Relaxed surfaces of FeSn2 (I4/mcm)

Miller indices refer to the conventional cell with roughly a = 6.5 Å, c = 5.3 Å. A slab's termination, or an adsorbate's site, needn't be the most stable one. Unless it was free, the lattice is the bulk crystal's, which may come from another functional.

A (101) slab with C added as an adsorbate (1 C, 12 Fe and 24 Sn atoms, net moment 0.4 μB), relaxed in r2SCAN with the first 18 atoms held:
37
Lattice="6.5894 0 0 0 8.4631 0 0 0 25.3527" pbc="T T F"
Sn 1.331 1.496 5.923
Sn 4.626 5.727 5.923
Sn 4.485 0.871 6.411
Sn 1.19 5.102 6.411
Fe 3.257 3.445 6.468
Fe 6.551 7.677 6.468
Sn 5.599 3.376 7.832
Sn 2.304 7.607 7.832
Fe 6.584 0.835 8.392
Fe 3.289 5.066 8.392
Sn 2.211 2.486 8.729
Sn 5.505 6.717 8.729
Sn 4.34 0.849 9.991
Sn 1.045 5.081 9.991
Fe 0 2.511 10.413
Fe 3.295 6.743 10.413
Sn 4.37 4.15 10.731
Sn 1.076 8.381 10.731
Sn 2.222 2.508 12.103
Sn 5.526 6.742 12.112
Fe 0.018 4.155 12.444
Fe 3.29 8.382 12.459
Sn 5.529 1.578 12.837
Sn 2.248 5.814 12.86
Sn 4.399 4.155 14.089
Sn 1.068 8.435 14.175
Fe 3.27 1.629 14.478
Fe 0.03 5.802 14.488
Sn 4.313 7.542 14.922
Sn 0.981 3.233 14.995
Sn 2.29 5.776 16.321
Sn 5.435 1.566 16.429
Fe 3.364 3.237 16.387
Fe 6.557 7.438 16.405
Sn 5.334 5.066 16.896
Sn 2.181 1.079 17.215
C 1.488 7.519 17.343

A (101) slab with O added as an adsorbate (12 Fe, 1 O and 24 Sn atoms, net moment 0.8 μB), relaxed in r2SCAN with the first 18 atoms held:
37
Lattice="6.5894 0 0 0 8.4631 0 0 0 25.3527" pbc="T T F"
Sn 1.331 1.496 5.923
Sn 4.626 5.727 5.923
Sn 4.485 0.871 6.411
Sn 1.19 5.102 6.411
Fe 3.257 3.445 6.468
Fe 6.551 7.677 6.468
Sn 5.599 3.376 7.832
Sn 2.304 7.607 7.832
Fe 6.584 0.835 8.392
Fe 3.289 5.066 8.392
Sn 2.211 2.486 8.729
Sn 5.505 6.717 8.729
Sn 4.34 0.849 9.991
Sn 1.045 5.081 9.991
Fe 0 2.511 10.413
Fe 3.295 6.743 10.413
Sn 4.37 4.15 10.731
Sn 1.076 8.381 10.731
Sn 2.223 2.521 12.121
Sn 5.525 6.742 12.114
Fe 3.295 8.384 12.432
Fe 6.589 4.156 12.463
Sn 5.549 1.57 12.857
Sn 2.231 5.813 12.856
Sn 4.368 4.162 14.101
Sn 1.105 8.4 14.159
Fe 3.311 1.598 14.45
Fe 6.589 5.805 14.54
Sn 4.327 7.487 14.908
Sn 0.986 3.271 15.041
Sn 2.266 5.822 16.29
Sn 5.404 1.505 16.374
Fe 3.329 3.163 16.378
Fe 0.06 7.427 16.52
Sn 2.006 0.936 16.972
Sn 5.36 4.842 17.056
O 5.89 6.584 17.909

A (101) slab with O added as an adsorbate (12 Fe, 1 O and 24 Sn atoms, net moment 0.7 μB), relaxed in r2SCAN with the first 18 atoms held:
37
Lattice="6.5894 0 0 0 8.4631 0 0 0 25.3527" pbc="T T F"
Sn 1.331 1.496 5.923
Sn 4.626 5.727 5.923
Sn 4.485 0.871 6.411
Sn 1.19 5.102 6.411
Fe 3.257 3.445 6.468
Fe 6.551 7.677 6.468
Sn 5.599 3.376 7.832
Sn 2.304 7.607 7.832
Fe 6.584 0.835 8.392
Fe 3.289 5.066 8.392
Sn 2.211 2.486 8.729
Sn 5.505 6.717 8.729
Sn 4.34 0.849 9.991
Sn 1.045 5.081 9.991
Fe 0 2.511 10.413
Fe 3.295 6.743 10.413
Sn 4.37 4.15 10.731
Sn 1.076 8.381 10.731
Sn 2.218 2.51 12.112
Sn 5.516 6.739 12.123
Fe 3.299 8.394 12.435
Fe 0.005 4.152 12.464
Sn 2.235 5.82 12.835
Sn 5.538 1.573 12.859
Sn 4.369 4.151 14.094
Sn 1.085 8.421 14.152
Fe 3.258 1.595 14.505
Fe 0.016 5.833 14.524
Sn 0.938 3.231 14.985
Sn 4.292 7.551 14.958
Sn 2.283 5.798 16.264
Fe 3.337 3.211 16.388
Fe 6.531 7.393 16.449
Sn 5.369 1.537 16.53
Sn 5.315 4.981 16.914
Sn 1.863 1.035 17.165
O 1.531 7.41 17.505

A (101) slab with O added as an adsorbate (12 Fe, 1 O and 24 Sn atoms, net moment 0.4 μB), relaxed in r2SCAN with the first 18 atoms held:
37
Lattice="6.5894 0 0 0 8.4631 0 0 0 25.3527" pbc="T T F"
Sn 1.331 1.496 5.923
Sn 4.626 5.727 5.923
Sn 4.485 0.871 6.411
Sn 1.19 5.102 6.411
Fe 3.257 3.445 6.468
Fe 6.551 7.677 6.468
Sn 5.599 3.376 7.832
Sn 2.304 7.607 7.832
Fe 6.584 0.835 8.392
Fe 3.289 5.066 8.392
Sn 2.211 2.486 8.729
Sn 5.505 6.717 8.729
Sn 4.34 0.849 9.991
Sn 1.045 5.081 9.991
Fe 0 2.511 10.413
Fe 3.295 6.743 10.413
Sn 4.37 4.15 10.731
Sn 1.076 8.381 10.731
Sn 2.225 2.515 12.106
Sn 5.522 6.748 12.109
Fe 3.297 8.386 12.439
Fe 6.583 4.149 12.457
Sn 2.232 5.814 12.84
Sn 5.554 1.574 12.871
Sn 4.361 4.175 14.094
Sn 1.113 8.395 14.131
Fe 3.31 1.611 14.453
Fe 6.573 5.824 14.497
Sn 0.97 3.258 15.037
Sn 4.352 7.503 14.985
Fe 3.328 3.176 16.367
Sn 2.247 5.736 16.378
Sn 5.353 1.48 16.497
Fe 0.114 7.422 16.455
Sn 2.014 0.956 16.947
Sn 5.575 4.821 17.002
O 0.499 6.119 17.748

A (101) slab (12 Fe and 24 Sn atoms), relaxed in r2SCAN with the first 18 atoms held:
36
Lattice="6.5894 0 0 0 8.4631 0 0 0 25.3527" pbc="T T F"
Sn 1.331 1.496 5.923
Sn 4.626 5.727 5.923
Sn 4.485 0.871 6.411
Sn 1.19 5.102 6.411
Fe 3.257 3.445 6.468
Fe 6.551 7.677 6.468
Sn 5.599 3.376 7.832
Sn 2.304 7.607 7.832
Fe 6.584 0.835 8.392
Fe 3.289 5.066 8.392
Sn 2.211 2.486 8.729
Sn 5.505 6.717 8.729
Sn 4.34 0.849 9.991
Sn 1.045 5.081 9.991
Fe 0 2.511 10.413
Fe 3.295 6.743 10.413
Sn 4.37 4.15 10.731
Sn 1.076 8.381 10.731
Sn 2.219 2.513 12.121
Sn 5.512 6.743 12.121
Fe 0.001 4.151 12.439
Fe 3.295 8.384 12.44
Sn 5.543 1.583 12.864
Sn 2.247 5.814 12.867
Sn 4.378 4.176 14.123
Sn 1.08 8.41 14.122
Fe 3.298 1.595 14.463
Fe 0.002 5.829 14.463
Sn 0.989 3.287 15.022
Sn 4.281 7.515 15.022
Sn 5.403 1.553 16.445
Fe 3.332 3.211 16.387
Sn 2.103 5.791 16.447
Fe 0.04 7.45 16.383
Sn 1.97 0.924 16.928
Sn 5.265 5.164 16.926
